Relaxed surfaces of Bi2S3 (Pnma)

Miller indices refer to the conventional cell with roughly a = 11.6 Å, b = 4.0 Å, c = 11.2 Å. A slab's termination, or an adsorbate's site, needn't be the most stable one. Unless it was free, the lattice is the bulk crystal's, which may come from another functional.

A (100) slab (8 Bi and 12 S atoms), relaxed in r2SCAN:
20
Lattice="4.0009 0 0 0 11.1787 0 0 0 25.1862" pbc="T T F"
S 3.001 9.11 7.167
Bi 1 10.735 7.935
S 1 6.149 8.121
S 3.001 1.519 9.129
Bi 3.001 7.375 9.303
Bi 1 3.648 9.967
S 1 9.766 10.276
S 3.001 5.014 11.116
Bi 3.001 0.397 11.483
S 1 2.173 12.165
S 3.001 7.762 13.022
Bi 1 5.987 13.703
S 1 10.604 14.07
S 3.001 4.176 14.91
Bi 3.001 9.237 15.219
Bi 1 1.786 15.884
S 1 7.109 16.057
S 3.001 0.56 17.065
Bi 3.001 5.146 17.252
S 1 3.521 18.02

A (101) slab (32 Bi and 48 S atoms), relaxed in r2SCAN:
80
Lattice="8.0019 0 0 0 16.1493 0 0 0 31.6444" pbc="T T F"
S 1.011 15.445 8.442
S 5.012 15.445 8.442
S 3.012 3.326 8.609
S 7.013 3.326 8.609
S 3.012 7.031 9.041
S 7.013 7.031 9.041
Bi 1.011 8.682 9.396
Bi 5.012 8.682 9.396
Bi 3.012 0.613 9.569
Bi 7.013 0.613 9.569
Bi 1.011 4.255 10.144
Bi 5.012 4.255 10.144
S 3.012 11.027 10.325
S 7.013 11.027 10.325
Bi 1.011 13.157 10.715
Bi 5.012 13.157 10.715
S 1.011 1.992 11.431
S 5.012 1.992 11.431
S 3.012 14.778 11.657
S 7.013 14.778 11.657
S 1.011 8.359 11.953
S 5.012 8.359 11.953
S 3.012 4.89 12.5
S 7.013 4.89 12.5
Bi 3.012 10.108 12.77
Bi 7.013 10.108 12.77
S 1.011 12.209 13.181
S 5.012 12.209 13.181
Bi 3.012 2.508 13.465
Bi 7.013 2.508 13.465
Bi 3.012 14.216 14.381
Bi 7.013 14.216 14.381
S 1.011 15.994 14.398
S 5.012 15.994 14.398
Bi 1.011 5.865 14.596
Bi 5.012 5.865 14.596
S 1.011 3.245 15.214
S 5.012 3.245 15.214
S 1.011 8.814 15.205
S 5.012 8.814 15.205
S 3.012 5.974 16.4
S 7.013 5.974 16.4
S 3.012 11.542 16.391
S 7.013 11.542 16.391
Bi 3.012 8.922 17.01
Bi 7.013 8.922 17.01
Bi 1.011 0.571 17.224
Bi 5.012 0.571 17.224
S 3.012 14.942 17.207
S 7.013 14.942 17.207
Bi 1.011 12.279 18.14
Bi 5.012 12.279 18.14
S 3.012 2.578 18.424
S 7.013 2.578 18.424
Bi 1.011 4.679 18.835
Bi 5.012 4.679 18.835
S 1.011 9.897 19.106
S 5.012 9.897 19.106
S 3.012 6.429 19.653
S 7.013 6.429 19.653
S 1.011 0.01 19.949
S 5.012 0.01 19.949
S 3.012 12.795 20.174
S 7.013 12.795 20.174
Bi 3.012 1.63 20.89
Bi 7.013 1.63 20.89
S 1.011 3.761 21.281
S 5.012 3.761 21.281
Bi 3.012 10.532 21.461
Bi 7.013 10.532 21.461
Bi 1.011 14.174 22.036
Bi 5.012 14.174 22.036
Bi 3.012 6.105 22.209
Bi 7.013 6.105 22.209
S 1.011 7.757 22.564
S 5.012 7.757 22.564
S 1.011 11.461 22.996
S 5.012 11.461 22.996
S 3.012 15.491 23.163
S 7.013 15.491 23.163
